Relaxed crystal structures

(NO2)8Rh(AsF6)7F6 (P-1), relaxed in r2SCAN+rVV10:
{"group": "P-1", "cell": {"a": 9.756, "b": 10.802, "c": 11.036, "alpha": 60.86, "beta": 74.56, "gamma": 73.78}, "sites": [["Rh", "1a", 0, 0, 0], ["As", "1c", 0, 0.5, 0], ["As", "1f", 0.5, 0, 0.5], ["As", "1h", 0.5, 0.5, 0.5], ["As", "2i", 0.0003, 0.7503, 0.4997], ["As", "2i", 0.4985, 0.7495, 0.0005], ["N", "2i", 0.2501, 0.4971, 0.2521], ["N", "2i", 0.25, 0.7498, 0.7492], ["N", "2i", 0.2511, 0.9993, 0.2513], ["N", "2i", 0.2523, 0.2481, 0.7497], ["O", "2i", 0.1554, 0.8108, 0.7923], ["O", "2i", 0.1566, 0.557, 0.2973], ["O", "2i", 0.1578, 0.06, 0.296], ["O", "2i", 0.1577, 0.3089, 0.793], ["O", "2i", 0.3437, 0.4371, 0.2068], ["O", "2i", 0.3446, 0.689, 0.7059], ["O", "2i", 0.345, 0.9383, 0.2076], ["O", "2i", 0.348, 0.1891, 0.7055], ["F", "2i", 0.0961, 0.0757, 0.5595], ["F", "2i", 0.0971, 0.3264, 0.0634], ["F", "2i", 0.0969, 0.5762, 0.5596], ["F", "2i", 0.1066, 0.8173, 0.0656], ["F", "2i", 0.1105, 0.553, 0.0613], ["F", "2i", 0.1128, 0.2973, 0.3389], ["F", "2i", 0.1134, 0.7979, 0.3382], ["F", "2i", 0.1143, 0.3002, 0.5597], ["F", "2i", 0.1152, 0.8002, 0.5594], ["F", "2i", 0.1166, 0.5457, 0.8407], ["F", "2i", 0.1224, 0.05, 0.8261], ["F", "2i", 0.1225, 0.061, 0.0585], ["F", "2i", 0.3832, 0.7013, 0.1608], ["F", "2i", 0.3844, 0.4539, 0.6598], ["F", "2i", 0.3846, 0.9531, 0.6599], ["F", "2i", 0.3863, 0.2024, 0.1596], ["F", "2i", 0.387, 0.6982, 0.9387], ["F", "2i", 0.3891, 0.4465, 0.4396], ["F", "2i", 0.3893, 0.9465, 0.4395], ["F", "2i", 0.3905, 0.199, 0.9376], ["F", "2i", 0.4004, 0.923, 0.9398], ["F", "2i", 0.4017, 0.1734, 0.4376], ["F", "2i", 0.4022, 0.6735, 0.4371], ["F", "2i", 0.404, 0.4242, 0.9387]]}

(NO2)AsF6 (P-1), relaxed in r2SCAN+rVV10:
{"group": "P-1", "cell": {"a": 4.864, "b": 4.812, "c": 5.392, "alpha": 89.89, "beta": 105.98, "gamma": 98.56}, "sites": [["As", "1a", 0, 0, 0], ["N", "1h", 0.5, 0.5, 0.5], ["O", "2i", 0.3115, 0.4125, 0.5712], ["F", "2i", 0.2307, 0.3205, 0.0482], ["F", "2i", 0.8068, 0.124, 0.1902], ["F", "2i", 0.2254, 0.8782, 0.2763]]}

(NO2)8Ir(AsF6)7F6 (P-1), relaxed in r2SCAN+rVV10:
{"group": "P-1", "cell": {"a": 9.769, "b": 10.808, "c": 11.041, "alpha": 60.84, "beta": 74.59, "gamma": 73.76}, "sites": [["Ir", "1a", 0, 0, 0], ["As", "1c", 0, 0.5, 0], ["As", "1f", 0.5, 0, 0.5], ["As", "1h", 0.5, 0.5, 0.5], ["As", "2i", 0.0004, 0.7504, 0.4996], ["As", "2i", 0.4984, 0.7493, 0.0007], ["N", "2i", 0.25, 0.4968, 0.2524], ["N", "2i", 0.2502, 0.7497, 0.7489], ["N", "2i", 0.2517, 0.9992, 0.2518], ["N", "2i", 0.2534, 0.2479, 0.749], ["O", "2i", 0.1558, 0.8108, 0.7919], ["O", "2i", 0.1567, 0.5565, 0.2978], ["O", "2i", 0.1587, 0.0598, 0.2965], ["O", "2i", 0.1591, 0.309, 0.7922], ["O", "2i", 0.3433, 0.4369, 0.207], ["O", "2i", 0.3447, 0.6888, 0.7058], ["O", "2i", 0.3454, 0.9381, 0.2082], ["O", "2i", 0.3493, 0.1897, 0.7044], ["F", "2i", 0.0961, 0.0757, 0.5593], ["F", "2i", 0.0967, 0.3262, 0.0635], ["F", "2i", 0.0972, 0.5764, 0.5591], ["F", "2i", 0.1069, 0.8153, 0.0659], ["F", "2i", 0.1104, 0.5525, 0.0617], ["F", "2i", 0.1121, 0.2974, 0.3389], ["F", "2i", 0.1128, 0.7984, 0.3378], ["F", "2i", 0.1142, 0.3002, 0.5594], ["F", "2i", 0.1154, 0.8002, 0.559], ["F", "2i", 0.1168, 0.5456, 0.8409], ["F", "2i", 0.1245, 0.061, 0.0592], ["F", "2i", 0.125, 0.0511, 0.8247], ["F", "2i", 0.383, 0.701, 0.1607], ["F", "2i", 0.3847, 0.4541, 0.6597], ["F", "2i", 0.3849, 0.9529, 0.6599], ["F", "2i", 0.3863, 0.2025, 0.1592], ["F", "2i", 0.3874, 0.6981, 0.9384], ["F", "2i", 0.3894, 0.4461, 0.4399], ["F", "2i", 0.3898, 0.9459, 0.4397], ["F", "2i", 0.3912, 0.1993, 0.9371], ["F", "2i", 0.4002, 0.9228, 0.9398], ["F", "2i", 0.4013, 0.1731, 0.4375], ["F", "2i", 0.402, 0.6734, 0.4368], ["F", "2i", 0.4041, 0.4243, 0.9385]]}

(NO2)8Tc(AsF6)7F6 (P1), relaxed in r2SCAN+rVV10:
{"group": "P1", "cell": {"a": 10.975, "b": 10.21, "c": 10.77, "alpha": 66.35, "beta": 60.66, "gamma": 81.78}, "sites": [["Tc", "1a", 1.0181, 1.0002, 0.019], ["As", "1a", 0.02, 0.0001, 0.5186], ["As", "1a", -0.0198, 0.4991, 0.7324], ["As", "1a", -0.0185, 0.5024, 0.2315], ["As", "1a", 0.5189, 0, 0.7699], ["As", "1a", 0.5205, -0.0001, 0.269], ["As", "1a", 0.481, 0.4992, 0.483], ["As", "1a", 0.4817, 0.501, -0.0178], ["N", "1a", 0.2511, 0.2542, 0], ["N", "1a", 0.2512, 0.2497, 0.4996], ["N", "1a", 0.2504, 0.7483, 0.7506], ["N", "1a", 0.2521, 0.7475, 0.2533], ["N", "1a", 0.7488, 0.2502, 0.7499], ["N", "1a", 0.75, 0.2512, 0.2516], ["N", "1a", 0.7494, 0.7504, 0.5023], ["N", "1a", 0.7501, 0.7487, 0], ["O", "1a", 0.2904, 0.3472, 0.8871], ["O", "1a", 0.2121, 0.1614, 0.1131], ["O", "1a", 0.2895, 0.3422, 0.3864], ["O", "1a", 0.213, 0.1572, 0.6129], ["O", "1a", 0.3334, 0.8379, 0.6754], ["O", "1a", 0.1691, 0.6572, 0.8242], ["O", "1a", 0.3346, 0.8376, 0.1783], ["O", "1a", 0.17, 0.6572, 0.3284], ["O", "1a", 0.79, 0.3414, 0.6356], ["O", "1a", 0.7075, 0.1591, 0.8644], ["O", "1a", 0.7881, 0.3435, 0.1383], ["O", "1a", 0.7098, 0.1603, 0.3662], ["O", "1a", 0.8315, 0.8409, 0.4282], ["O", "1a", 0.6673, 0.6601, 0.5764], ["O", "1a", 0.8327, 0.8387, 0.9233], ["O", "1a", 0.6677, 0.6586, 0.0766], ["F", "1a", 0.3312, 0.3854, 0.1017], ["F", "1a", 0.1794, 0.1234, 0.8927], ["F", "1a", 0.4491, 0.1076, 0.8782], ["F", "1a", 0.0526, 0.3965, 0.1217], ["F", "1a", 0.4503, 0.1007, 0.1497], ["F", "1a", 0.0506, 0.397, 0.8512], ["F", "1a", 0.3302, 0.384, 0.6017], ["F", "1a", 0.1701, 0.1166, 0.3999], ["F", "1a", 0.4503, 0.1071, 0.3776], ["F", "1a", 0.0508, 0.3928, 0.6227], ["F", "1a", 0.4493, 0.1006, 0.6501], ["F", "1a", 0.0527, 0.4022, 0.3499], ["F", "1a", 0.369, 0.8861, 0.8914], ["F", "1a", 0.1295, 0.6139, 0.612], ["F", "1a", 0.4075, 0.6037, 0.5933], ["F", "1a", 0.0948, 0.8886, 0.8951], ["F", "1a", 0.4079, 0.601, 0.8641], ["F", "1a", 0.095, 0.8983, 0.6344], ["F", "1a", 0.3714, 0.885, 0.3897], ["F", "1a", 0.13, 0.6183, 0.1105], ["F", "1a", 0.4083, 0.6055, 0.0926], ["F", "1a", 0.0934, 0.8979, 0.4055], ["F", "1a", 0.4077, 0.5997, 0.3643], ["F", "1a", 0.0992, 0.8923, 0.143], ["F", "1a", 0.8289, 0.3847, 0.8506], ["F", "1a", 0.6704, 0.1142, 0.6509], ["F", "1a", 0.9498, 0.1035, 0.6316], ["F", "1a", 0.5517, 0.3953, 0.8719], ["F", "1a", 0.941, 0.1102, 0.8948], ["F", "1a", 0.5523, 0.3979, 0.601], ["F", "1a", 0.8311, 0.3867, 0.3507], ["F", "1a", 0.672, 0.1143, 0.1501], ["F", "1a", 0.9441, 0.1144, 0.1408], ["F", "1a", 0.5509, 0.3936, 0.3728], ["F", "1a", 0.9471, 0.1028, 0.4031], ["F", "1a", 0.5534, 0.3999, 0.0999], ["F", "1a", 0.8715, 0.8838, 0.6394], ["F", "1a", 0.6298, 0.6146, 0.3621], ["F", "1a", 0.9074, 0.6078, 0.3412], ["F", "1a", 0.5922, 0.8936, 0.6617], ["F", "1a", 0.9079, 0.5997, 0.6128], ["F", "1a", 0.5926, 0.9001, 0.3891], ["F", "1a", 0.8605, 0.8748, 0.149], ["F", "1a", 0.6305, 0.6165, 0.8609], ["F", "1a", 0.9067, 0.6038, 0.8426], ["F", "1a", 0.5946, 0.8945, 0.1595], ["F", "1a", 0.9079, 0.6016, 0.1128], ["F", "1a", 0.5912, 0.9001, 0.89]]}

(NO2)8Mo(AsF6)7F6 (P-1), relaxed in r2SCAN+rVV10:
{"group": "P-1", "cell": {"a": 9.784, "b": 10.803, "c": 11.064, "alpha": 60.8, "beta": 74.69, "gamma": 73.66}, "sites": [["Mo", "1a", 0, 0, 0], ["As", "1c", 0, 0.5, 0], ["As", "1f", 0.5, 0, 0.5], ["As", "1h", 0.5, 0.5, 0.5], ["As", "2i", 0.0006, 0.7501, 0.4998], ["As", "2i", 0.498, 0.7495, 0.0009], ["N", "2i", 0.2498, 0.4969, 0.2525], ["N", "2i", 0.2508, 0.7495, 0.7484], ["N", "2i", 0.2524, 0.9992, 0.2527], ["N", "2i", 0.2548, 0.2475, 0.7476], ["O", "2i", 0.1567, 0.5565, 0.2982], ["O", "2i", 0.1566, 0.8112, 0.7908], ["O", "2i", 0.1599, 0.0596, 0.298], ["O", "2i", 0.1613, 0.309, 0.7913], ["O", "2i", 0.3429, 0.4373, 0.2069], ["O", "2i", 0.345, 0.6882, 0.7057], ["O", "2i", 0.3458, 0.9382, 0.2088], ["O", "2i", 0.3509, 0.1906, 0.7019], ["F", "2i", 0.0962, 0.0757, 0.5599], ["F", "2i", 0.0963, 0.3257, 0.0634], ["F", "2i", 0.0979, 0.576, 0.5599], ["F", "2i", 0.1058, 0.8153, 0.0663], ["F", "2i", 0.1103, 0.5516, 0.0624], ["F", "2i", 0.112, 0.2974, 0.3394], ["F", "2i", 0.1131, 0.3009, 0.5594], ["F", "2i", 0.113, 0.7979, 0.3387], ["F", "2i", 0.1148, 0.8004, 0.5593], ["F", "2i", 0.1167, 0.5456, 0.8416], ["F", "2i", 0.1218, 0.0556, 0.0665], ["F", "2i", 0.1267, 0.0525, 0.8268], ["F", "2i", 0.3827, 0.7016, 0.1602], ["F", "2i", 0.3856, 0.454, 0.6595], ["F", "2i", 0.3857, 0.9524, 0.6596], ["F", "2i", 0.3868, 0.2026, 0.1584], ["F", "2i", 0.3873, 0.6987, 0.9383], ["F", "2i", 0.3893, 0.4461, 0.4402], ["F", "2i", 0.3905, 0.945, 0.4402], ["F", "2i", 0.3919, 0.1992, 0.9367], ["F", "2i", 0.4002, 0.173, 0.4375], ["F", "2i", 0.3999, 0.9234, 0.9396], ["F", "2i", 0.4016, 0.6736, 0.437], ["F", "2i", 0.4046, 0.4245, 0.9381]]}

(NO2)8Pd(AsF6)7F6 (P-1), relaxed in r2SCAN+rVV10:
{"group": "P-1", "cell": {"a": 9.745, "b": 10.821, "c": 11.024, "alpha": 60.85, "beta": 74.45, "gamma": 73.72}, "sites": [["Pd", "1a", 0, 0, 0], ["As", "1c", 0, 0.5, 0], ["As", "1f", 0.5, 0, 0.5], ["As", "1h", 0.5, 0.5, 0.5], ["As", "2i", 0.0001, 0.7505, 0.4997], ["As", "2i", 0.4984, 0.7495, 0.0004], ["N", "2i", 0.2501, 0.4973, 0.2518], ["N", "2i", 0.2499, 0.7494, 0.7497], ["N", "2i", 0.2512, 0.9991, 0.2505], ["N", "2i", 0.2516, 0.2494, 0.7503], ["O", "2i", 0.155, 0.8099, 0.7934], ["O", "2i", 0.1565, 0.3101, 0.7935], ["O", "2i", 0.1562, 0.5572, 0.2971], ["O", "2i", 0.1573, 0.0599, 0.2947], ["O", "2i", 0.344, 0.4375, 0.2066], ["O", "2i", 0.3448, 0.6891, 0.7059], ["O", "2i", 0.3457, 0.9379, 0.2072], ["O", "2i", 0.3471, 0.1895, 0.7066], ["F", "2i", 0.0964, 0.0756, 0.5596], ["F", "2i", 0.0972, 0.3266, 0.0628], ["F", "2i", 0.0966, 0.5766, 0.5596], ["F", "2i", 0.1077, 0.8147, 0.0653], ["F", "2i", 0.1111, 0.5522, 0.0615], ["F", "2i", 0.1137, 0.2969, 0.3388], ["F", "2i", 0.1144, 0.2996, 0.5602], ["F", "2i", 0.1137, 0.798, 0.3381], ["F", "2i", 0.1147, 0.8002, 0.5597], ["F", "2i", 0.1166, 0.546, 0.8401], ["F", "2i", 0.1205, 0.0498, 0.8254], ["F", "2i", 0.1247, 0.0631, 0.0548], ["F", "2i", 0.3834, 0.7008, 0.1612], ["F", "2i", 0.3841, 0.4539, 0.6602], ["F", "2i", 0.3839, 0.9534, 0.6601], ["F", "2i", 0.3864, 0.2019, 0.1603], ["F", "2i", 0.3876, 0.697, 0.939], ["F", "2i", 0.3888, 0.4468, 0.4397], ["F", "2i", 0.3891, 0.9472, 0.4391], ["F", "2i", 0.3911, 0.1978, 0.9384], ["F", "2i", 0.3989, 0.9222, 0.9397], ["F", "2i", 0.4022, 0.1733, 0.4376], ["F", "2i", 0.4022, 0.6733, 0.4373], ["F", "2i", 0.4027, 0.4234, 0.9391]]}

(NO2)8Pt(AsF6)7F6 (P-1), relaxed in r2SCAN+rVV10:
{"group": "P-1", "cell": {"a": 9.766, "b": 10.833, "c": 11.023, "alpha": 60.79, "beta": 74.44, "gamma": 73.66}, "sites": [["Pt", "1a", 0, 0, 0], ["As", "1c", 0, 0.5, 0], ["As", "1f", 0.5, 0, 0.5], ["As", "1h", 0.5, 0.5, 0.5], ["As", "2i", 0.0001, 0.7508, 0.4993], ["As", "2i", 0.4985, 0.7492, 0.0005], ["N", "2i", 0.25, 0.4972, 0.252], ["N", "2i", 0.25, 0.7493, 0.7495], ["N", "2i", 0.2518, 0.9992, 0.2506], ["N", "2i", 0.2531, 0.25, 0.7494], ["O", "2i", 0.1553, 0.8096, 0.7933], ["O", "2i", 0.1563, 0.5567, 0.2977], ["O", "2i", 0.1582, 0.06, 0.2949], ["O", "2i", 0.1581, 0.3105, 0.7927], ["O", "2i", 0.3436, 0.4375, 0.2065], ["O", "2i", 0.3447, 0.6891, 0.7057], ["O", "2i", 0.3461, 0.938, 0.2074], ["O", "2i", 0.3485, 0.1903, 0.7056], ["F", "2i", 0.0965, 0.0754, 0.5597], ["F", "2i", 0.0967, 0.3265, 0.0628], ["F", "2i", 0.0969, 0.5771, 0.5587], ["F", "2i", 0.1068, 0.8123, 0.0663], ["F", "2i", 0.1109, 0.5514, 0.062], ["F", "2i", 0.1131, 0.2971, 0.3391], ["F", "2i", 0.1131, 0.7989, 0.3373], ["F", "2i", 0.1142, 0.2991, 0.5606], ["F", "2i", 0.1147, 0.8002, 0.5593], ["F", "2i", 0.1167, 0.546, 0.8402], ["F", "2i", 0.1234, 0.05, 0.8249], ["F", "2i", 0.1268, 0.0633, 0.0553], ["F", "2i", 0.3833, 0.7006, 0.1611], ["F", "2i", 0.3844, 0.4542, 0.6602], ["F", "2i", 0.3841, 0.9532, 0.6601], ["F", "2i", 0.3861, 0.2023, 0.16], ["F", "2i", 0.3881, 0.6973, 0.9385], ["F", "2i", 0.3891, 0.4465, 0.44], ["F", "2i", 0.3897, 0.947, 0.439], ["F", "2i", 0.3914, 0.1987, 0.9377], ["F", "2i", 0.3995, 0.922, 0.9395], ["F", "2i", 0.4019, 0.1732, 0.4375], ["F", "2i", 0.4022, 0.6732, 0.4369], ["F", "2i", 0.403, 0.4238, 0.9388]]}

(NO2)8Au(AsF6)7F6 (P-1), relaxed in r2SCAN+rVV10:
{"group": "P-1", "cell": {"a": 9.766, "b": 10.827, "c": 11.039, "alpha": 60.81, "beta": 74.41, "gamma": 73.75}, "sites": [["Au", "1a", 0, 0, 0], ["As", "1c", 0, 0.5, 0], ["As", "1f", 0.5, 0, 0.5], ["As", "1h", 0.5, 0.5, 0.5], ["As", "2i", 0.0006, 0.7504, 0.4999], ["As", "2i", 0.4998, 0.7494, 0.0004], ["N", "2i", 0.2501, 0.4979, 0.2516], ["N", "2i", 0.2506, 0.7483, 0.7504], ["N", "2i", 0.2522, 0.2508, 0.7483], ["N", "2i", 0.2531, 0.9979, 0.2531], ["O", "2i", 0.1563, 0.5576, 0.2969], ["O", "2i", 0.156, 0.8087, 0.7941], ["O", "2i", 0.1572, 0.311, 0.7918], ["O", "2i", 0.1589, 0.0589, 0.2966], ["O", "2i", 0.3439, 0.4382, 0.2064], ["O", "2i", 0.3454, 0.6881, 0.7067], ["O", "2i", 0.3474, 0.1909, 0.7046], ["O", "2i", 0.3473, 0.9368, 0.2098], ["F", "2i", 0.0944, 0.3255, 0.062], ["F", "2i", 0.0958, 0.0758, 0.5595], ["F", "2i", 0.0972, 0.5767, 0.5595], ["F", "2i", 0.1039, 0.8077, 0.0668], ["F", "2i", 0.113, 0.2972, 0.3388], ["F", "2i", 0.1133, 0.5487, 0.0619], ["F", "2i", 0.1135, 0.2999, 0.5598], ["F", "2i", 0.1141, 0.7984, 0.3383], ["F", "2i", 0.1149, 0.8001, 0.5599], ["F", "2i", 0.1164, 0.5454, 0.8401], ["F", "2i", 0.1235, 0.049, 0.8231], ["F", "2i", 0.1272, 0.0607, 0.0564], ["F", "2i", 0.3843, 0.2028, 0.1597], ["F", "2i", 0.3841, 0.7016, 0.1607], ["F", "2i", 0.3845, 0.454, 0.6602], ["F", "2i", 0.3847, 0.9532, 0.6603], ["F", "2i", 0.3887, 0.447, 0.44], ["F", "2i", 0.3893, 0.6976, 0.9385], ["F", "2i", 0.3894, 0.946, 0.4402], ["F", "2i", 0.3896, 0.1987, 0.9379], ["F", "2i", 0.4017, 0.1729, 0.4376], ["F", "2i", 0.402, 0.9226, 0.9391], ["F", "2i", 0.4026, 0.4238, 0.9383], ["F", "2i", 0.4026, 0.6733, 0.4374]]}
